Relaxed structures: Fm-3m BaS(100) on P63/mmc BN(0001)

4 cells of BaS(100) on 15 of BN(0001), with [01-1] along [7-5-20]; the film is strained by +1.8% and −2.1% in the plane and +0.3% along its normal. The learned potential PET-MAD placed the film on the substrate, for up to three pairs of terminations. DFT then relaxed up to 6 Å on each side of the interface, with the rest of the substrate held and the rest of the film rigid, and the same atoms of each slab alone.

The interface (90 B, 24 Ba, 90 N and 24 S atoms), relaxed in r2SCAN+rVV10:
228
Lattice="-2.5023 8.6682 0 -8.758 -2.1671 0 0 0 50.4" pbc="T T F"
N -7.49 -1.444 7.186
B -8.741 -0.722 7.186
B -6.239 -0.722 7.186
B -3.737 -0.722 7.186
N -8.741 0.723 7.186
N -6.239 0.723 7.186
N -3.737 0.723 7.186
N -1.235 0.723 7.186
B -7.49 1.445 7.186
B -4.988 1.445 7.186
B -2.486 1.445 7.186
N -9.993 2.89 7.186
N -7.49 2.89 7.186
N -4.988 2.89 7.186
N -2.486 2.89 7.186
B -8.741 3.612 7.186
B -6.239 3.612 7.186
B -3.737 3.612 7.186
B -1.234 3.612 7.186
N -8.741 5.057 7.186
N -6.239 5.057 7.186
N -3.737 5.057 7.186
B -9.992 5.779 7.186
B -7.49 5.779 7.186
B -4.988 5.779 7.186
B -2.486 5.779 7.186
N -7.49 7.224 7.186
N -4.988 7.224 7.186
N -2.486 7.224 7.186
B -3.737 7.946 7.186
B -7.516 -1.454 10.509
N -8.768 -0.732 10.509
N -6.265 -0.732 10.509
N -3.763 -0.732 10.509
B -8.768 0.713 10.509
B -6.265 0.713 10.509
B -3.763 0.713 10.509
B -1.261 0.713 10.509
N -7.517 1.436 10.509
N -5.014 1.436 10.509
N -2.512 1.436 10.509
B -10.019 2.88 10.509
B -7.516 2.88 10.509
B -5.014 2.88 10.509
B -2.512 2.88 10.509
N -8.768 3.603 10.509
N -6.265 3.603 10.509
N -3.763 3.603 10.509
N -1.261 3.603 10.509
B -8.768 5.047 10.509
B -6.265 5.047 10.509
B -3.763 5.047 10.509
N -10.019 5.77 10.509
N -7.517 5.77 10.509
N -5.014 5.77 10.509
N -2.512 5.77 10.509
B -7.516 7.214 10.509
B -5.014 7.214 10.509
B -2.512 7.214 10.509
N -3.763 7.937 10.509
N -7.507 -1.445 13.877
B -8.758 -0.722 13.877
B -6.256 -0.722 13.877
B -3.753 -0.722 13.877
N -8.758 0.722 13.877
N -6.256 0.722 13.877
N -3.753 0.722 13.877
N -1.251 0.722 13.877
B -7.507 1.445 13.877
B -5.005 1.445 13.877
B -2.502 1.445 13.877
N -10.009 2.889 13.877
N -7.507 2.889 13.877
N -5.005 2.889 13.877
N -2.502 2.889 13.877
B -8.758 3.612 13.877
B -6.256 3.612 13.877
B -3.753 3.612 13.877
B -1.251 3.612 13.877
N -8.758 5.056 13.877
N -6.256 5.056 13.877
N -3.753 5.056 13.877
B -10.009 5.779 13.877
B -7.507 5.779 13.877
B -5.005 5.779 13.877
B -2.502 5.779 13.877
N -7.507 7.223 13.877
N -5.005 7.223 13.877
N -2.502 7.223 13.877
B -3.753 7.946 13.877
B -7.507 -1.445 17.113
N -8.758 -0.722 17.113
N -6.256 -0.722 17.113
N -3.753 -0.722 17.113
B -8.758 0.722 17.113
B -6.256 0.722 17.113
B -3.753 0.722 17.113
B -1.251 0.722 17.113
N -7.507 1.445 17.113
N -5.005 1.445 17.113
N -2.502 1.445 17.113
B -10.009 2.889 17.113
B -7.507 2.889 17.113
B -5.005 2.889 17.113
B -2.502 2.889 17.113
N -8.758 3.612 17.113
N -6.256 3.612 17.113
N -3.753 3.612 17.113
N -1.251 3.612 17.113
B -8.758 5.056 17.113
B -6.256 5.056 17.113
B -3.753 5.056 17.113
N -10.009 5.779 17.113
N -7.507 5.779 17.113
N -5.005 5.779 17.113
N -2.502 5.779 17.113
B -7.507 7.223 17.113
B -5.005 7.223 17.113
B -2.502 7.223 17.113
N -3.753 7.946 17.113
N -7.501 -1.442 20.442
B -8.752 -0.719 20.443
B -6.25 -0.72 20.442
B -3.748 -0.719 20.443
N -8.752 0.725 20.441
N -6.25 0.725 20.444
N -3.748 0.725 20.441
N -1.246 0.725 20.441
B -7.501 1.448 20.441
B -4.999 1.448 20.443
B -2.497 1.447 20.442
N -10.004 2.892 20.441
N -7.501 2.892 20.444
N -4.999 2.892 20.443
N -2.497 2.892 20.445
B -8.752 3.615 20.443
B -6.25 3.615 20.443
B -3.748 3.615 20.442
B -1.245 3.615 20.442
N -8.752 5.059 20.444
N -6.25 5.059 20.442
N -3.748 5.059 20.443
B -10.004 5.782 20.442
B -7.501 5.782 20.442
B -4.999 5.782 20.443
B -2.497 5.782 20.443
N -7.501 7.226 20.444
N -4.999 7.227 20.444
N -2.497 7.227 20.444
B -3.748 7.949 20.441
N -8.756 -0.722 23.695
N -3.751 -0.723 23.733
N -5.003 1.446 23.741
B -7.505 2.893 23.741
N -8.755 3.611 23.734
N -6.255 3.61 23.742
N -5.002 5.781 23.742
N -2.502 5.779 23.741
B -5.006 7.222 23.741
B -7.51 -1.442 23.754
N -6.254 -0.724 23.779
B -8.758 0.716 23.766
B -6.249 0.721 23.772
B -3.754 0.721 23.772
B -1.245 0.727 23.765
N -7.504 1.445 23.802
N -2.5 1.445 23.777
B -10.008 2.892 23.773
B -5.005 2.888 23.756
B -2.498 2.888 23.755
N -3.75 3.611 23.784
N -1.25 3.612 23.777
B -8.757 5.053 23.766
B -6.25 5.055 23.789
B -3.752 5.059 23.756
N -10.006 5.78 23.78
N -7.505 5.779 23.807
B -7.502 7.226 23.766
B -2.497 7.22 23.772
N -3.751 7.945 23.801
S -8.818 -0.686 27.234
S -4.438 0.398 27.247
Ba -7.253 2.027 27.236
Ba -2.873 3.105 27.23
S -10.068 3.648 27.247
S -5.691 4.733 27.244
Ba -8.509 6.36 27.212
Ba -4.128 7.438 27.237
Ba -8.817 -0.686 30.384
Ba -4.44 0.397 30.386
S -7.255 2.023 30.378
S -2.875 3.107 30.374
Ba -10.069 3.65 30.386
Ba -5.692 4.733 30.386
S -8.507 6.358 30.368
S -4.126 7.442 30.378
S -8.818 -0.685 33.589
S -4.439 0.398 33.589
Ba -7.254 2.024 33.589
Ba -2.875 3.107 33.589
S -10.069 3.649 33.589
S -5.691 4.733 33.589
Ba -8.506 6.358 33.589
Ba -4.127 7.441 33.589
Ba -8.818 -0.685 36.793
Ba -4.439 0.398 36.793
S -7.254 2.024 36.793
S -2.875 3.107 36.793
Ba -10.069 3.649 36.793
Ba -5.691 4.733 36.793
S -8.506 6.358 36.793
S -4.127 7.441 36.793
S -8.818 -0.68 40.011
S -4.439 0.404 40.011
Ba -7.251 2.024 40.002
Ba -2.872 3.108 40.002
S -10.069 3.654 40.011
S -5.69 4.738 40.011
Ba -8.502 6.358 40.002
Ba -4.123 7.442 40.002
Ba -8.816 -0.689 43.146
Ba -4.437 0.394 43.146
S -7.252 2.021 43.141
S -2.873 3.104 43.141
Ba -10.067 3.645 43.146
Ba -5.688 4.728 43.146
S -8.503 6.355 43.141
S -4.124 7.438 43.141

The strained slab of Fm-3m BaS(100) alone (24 Ba and 24 S atoms), relaxed in r2SCAN+rVV10:
48
Lattice="-2.5023 8.6682 0 -8.758 -2.1671 0 0 0 30.24" pbc="T T F"
S -8.814 -0.686 7.171
S -4.437 0.397 7.171
Ba -7.248 2.02 7.165
Ba -2.87 3.103 7.165
S -10.067 3.648 7.173
S -5.686 4.731 7.168
Ba -8.504 6.356 7.163
Ba -4.122 7.436 7.164
Ba -8.815 -0.682 10.309
Ba -4.434 0.4 10.308
S -7.252 2.029 10.303
S -2.875 3.113 10.301
Ba -10.07 3.653 10.31
Ba -5.691 4.735 10.305
S -8.504 6.363 10.302
S -4.126 7.448 10.302
S -8.818 -0.684 13.519
S -4.439 0.399 13.519
Ba -7.254 2.025 13.519
Ba -2.875 3.108 13.519
S -10.069 3.65 13.519
S -5.69 4.734 13.519
Ba -8.505 6.359 13.519
Ba -4.126 7.442 13.519
Ba -8.818 -0.684 16.724
Ba -4.439 0.399 16.724
S -7.254 2.025 16.724
S -2.875 3.108 16.724
Ba -10.069 3.65 16.724
Ba -5.69 4.734 16.724
S -8.505 6.359 16.724
S -4.126 7.442 16.724
S -8.818 -0.679 19.942
S -4.438 0.405 19.942
Ba -7.25 2.025 19.933
Ba -2.871 3.109 19.933
S -10.069 3.655 19.942
S -5.69 4.739 19.942
Ba -8.501 6.359 19.933
Ba -4.122 7.443 19.933
Ba -8.815 -0.688 23.077
Ba -4.436 0.395 23.077
S -7.251 2.022 23.071
S -2.872 3.105 23.071
Ba -10.066 3.646 23.077
Ba -5.688 4.729 23.077
S -8.502 6.356 23.071
S -4.123 7.439 23.071
